Relaxed structures from a DFT study of these cases:
- the sublimation Cu2(C10H17N2)2(s) → Cu2(C10H17N2)2(g) (C10H17N2 has SMILES CC1(C)CC2CC(C)(C)[N-]C2=N1); molecular crystal, 4 formula units per primitive cell
- the sublimation 1/2 Cu2(C10H17N2)2(s) → CuC10H17N2(g) (C10H17N2 has SMILES CC1(C)CC2CC(C)(C)[N-]C2=N1); molecular crystal, 4 formula units per primitive cell
- gaseous Cu2(C10H17N2)2 in the saturated vapor over solid Cu2(C10H17N2)2 (C10H17N2 has SMILES CC1(C)CC2CC(C)(C)[N-]C2=N1); molecular crystal, 4 formula units per primitive cell
- gaseous CuC10H17N2 in the saturated vapor over solid Cu2(C10H17N2)2 (C10H17N2 has SMILES CC1(C)CC2CC(C)(C)[N-]C2=N1); molecular crystal, 4 formula units per primitive cell
- gaseous Cu2(C10H17N2)2 (C10H17N2 has SMILES CC1(C)CC2CC(C)(C)[N-]C2=N1); 4 formula units per primitive cell
- gaseous CuC10H17N2, the monomer of Cu2(C10H17N2)2 (C10H17N2 has SMILES CC1(C)CC2CC(C)(C)[N-]C2=N1); 4 formula units per primitive cell

They can include metastable forms, forms that only their symmetry keeps from distorting, and reference structures, such as a clean host or a free molecule. Many lattices were held, and may come from another functional.

The crystal (Cu2(C10H17N2)2), relaxed in rev-vdW-DF2 with the lattice free:
{"group": "Pbca", "cell": {"a": 10.648, "b": 17.766, "c": 11.341}, "sites": [["C", "8c", 0.0091, 0.7319, 0.1445], ["C", "8c", 0.0976, 0.1935, 0.4239], ["C", "8c", 0.1183, 0.2335, 0.5413], ["C", "8c", 0.1247, 0.0715, 0.3648], ["C", "8c", 0.1715, 0.54, 0.6448], ["C", "8c", 0.1818, 0.082, 0.8049], ["C", "8c", 0.1944, 0.558, 0.2519], ["C", "8c", 0.2032, 0.1159, 0.2795], ["C", "8c", 0.2213, 0.1886, 0.3498], ["C", "8c", 0.2335, 0.5183, 0.7623], ["Cu", "8c", 0.0406, 0.5655, 0.9486], ["H", "8c", 0.0117, 0.2081, 0.8395], ["H", "8c", 0.0249, 0.7042, 0.2301], ["H", "8c", 0.0308, 0.2343, 0.5933], ["H", "8c", 0.097, 0.728, 0.0935], ["H", "8c", 0.1059, 0.0923, 0.7405], ["H", "8c", 0.1093, 0.0053, 0.1128], ["H", "8c", 0.1139, 0.5911, 0.6563], ["H", "8c", 0.1204, 0.5603, 0.3203], ["H", "8c", 0.1391, 0.0677, 0.8907], ["H", "8c", 0.1469, 0.1274, 0.1992], ["H", "8c", 0.1484, 0.2078, 0.0264], ["H", "8c", 0.1494, 0.5649, 0.1651], ["H", "8c", 0.191, 0.2045, 0.5935], ["H", "8c", 0.1981, 0.6824, 0.4105], ["H", "8c", 0.2365, 0.2391, 0.2954], ["H", "8c", 0.2365, 0.1343, 0.8156], ["H", "8c", 0.2433, 0.5512, 0.577], ["N", "8c", 0.0647, 0.1128, 0.4443], ["N", "8c", 0.1356, 0.5025, 0.8537]]}

A free molecule (20 C, 2 Cu, 34 H and 4 N atoms), relaxed in rev-vdW-DF2:
60
pbc="F F F"
H 2.473 0.716 -3.732
H 3.554 0.043 -2.49
H 4.059 1.481 -3.423
H 4.042 1.36 -0.371
H 3.129 2.853 -0.024
H 4.407 2.853 -1.278
H -1.751 1.169 -4.016
H -3.104 0.757 -2.937
H -3.167 2.256 -3.907
H -3.578 2.177 -0.882
H -2.426 3.449 -0.397
H -3.497 3.7 -1.808
H 1.751 -1.169 4.016
H 3.104 -0.757 2.937
H 3.167 -2.256 3.907
H 3.578 -2.177 0.882
H 2.426 -3.449 0.397
H 3.497 -3.7 1.808
H -2.473 -0.716 3.732
H -3.554 -0.043 2.49
H -4.059 -1.481 3.423
H -4.042 -1.36 0.371
H -3.129 -2.853 0.024
H -4.407 -2.853 1.278
H 2.44 3.519 -3.373
H 1.812 3.929 -1.75
H -0.695 4.197 -1.918
H -1.176 3.907 -3.616
H 0.695 -4.197 1.918
H 1.176 -3.907 3.616
H -2.44 -3.519 3.373
H -1.812 -3.929 1.75
H 0.481 2.095 -3.818
H -0.481 -2.095 3.818
C 0.29 1.61 -1.746
C -0.29 -1.61 1.746
N 1.423 1.155 -1.23
N -0.972 1.412 -1.39
N 0.972 -1.412 1.39
N -1.423 -1.155 1.23
Cu 1.353 -0.145 0.091
Cu -1.353 0.145 -0.091
C 3.2 0.98 -2.948
C 3.596 2.26 -0.825
C -2.504 1.591 -3.331
C -2.897 2.956 -1.26
C 2.504 -1.591 3.331
C 2.897 -2.956 1.26
C -3.2 -0.98 2.948
C -3.596 -2.26 0.825
C 1.876 3.131 -2.512
C -0.825 3.421 -2.693
C 0.825 -3.421 2.693
C -1.876 -3.131 2.512
C 0.472 2.621 -2.844
C -0.472 -2.621 2.844
C 2.56 1.874 -1.877
C -1.836 2.345 -2.172
C 1.836 -2.345 2.172
C -2.56 -1.874 1.877

A free molecule (10 C, 1 Cu, 17 H and 2 N atoms), relaxed in rev-vdW-DF2:
30
pbc="F F F"
H -0.297 -2.575 -1.601
H 0.075 -2.09 -3.271
H 1.284 -3 -2.319
H 1.884 -0.361 -3.723
H 2.608 0.54 -2.367
H 3.061 -1.168 -2.647
H -2.4 -0.722 1.653
H -3.29 0.811 1.802
H -2.299 0.225 3.167
H -2.023 3.013 1.947
H -0.254 3.037 1.691
H -0.936 2.393 3.214
H 1.954 -1.97 -0.014
H 2.312 -0.22 -0.08
H 1.027 0.991 1.705
H 0.193 -0.255 2.679
H -0.379 -1.514 0.622
Cu -2.111 2.33 -1.035
N 0.019 0.154 -1.781
C -0.391 0.278 -0.563
N -1.244 1.151 0.022
C 0.506 -2.221 -2.267
C 2.23 -0.445 -2.681
C -2.354 0.296 2.068
C -1.085 2.461 2.125
C 1.537 -0.983 -0.272
C 0.183 0.278 1.716
C 0.255 -0.619 0.477
C 1.085 -0.887 -1.773
C -1.151 1.067 1.505

A free molecule (10 C, 1 Cu, 17 H and 2 N atoms), relaxed in rev-vdW-DF2:
30
pbc="F F F"
H -0.234 -2.658 -1.611
H 0.082 -2.121 -3.277
H 1.367 -2.951 -2.352
H 1.736 -0.232 -3.711
H 2.415 0.684 -2.339
H 2.987 -0.976 -2.677
H -3.313 0.89 1.865
H -2.332 0.33 3.25
H -2.471 -0.674 1.777
H -1.971 3.056 1.903
H -0.207 3.01 1.632
H -0.889 2.462 3.192
H 1.987 -1.926 -0.048
H 2.229 -0.157 -0.081
H 1.008 0.926 1.769
H 0.14 -0.288 2.749
H -0.339 -1.629 0.73
Cu -1.172 1.82 -1.84
N -0.128 0.083 -1.697
C -0.503 0.173 -0.433
N -1.289 1.113 0.061
C 0.532 -2.235 -2.279
C 2.104 -0.316 -2.677
C -2.392 0.359 2.149
C -1.051 2.483 2.102
C 1.498 -0.964 -0.267
C 0.146 0.235 1.78
C 0.221 -0.693 0.552
C 1.014 -0.871 -1.766
C -1.172 1.068 1.545
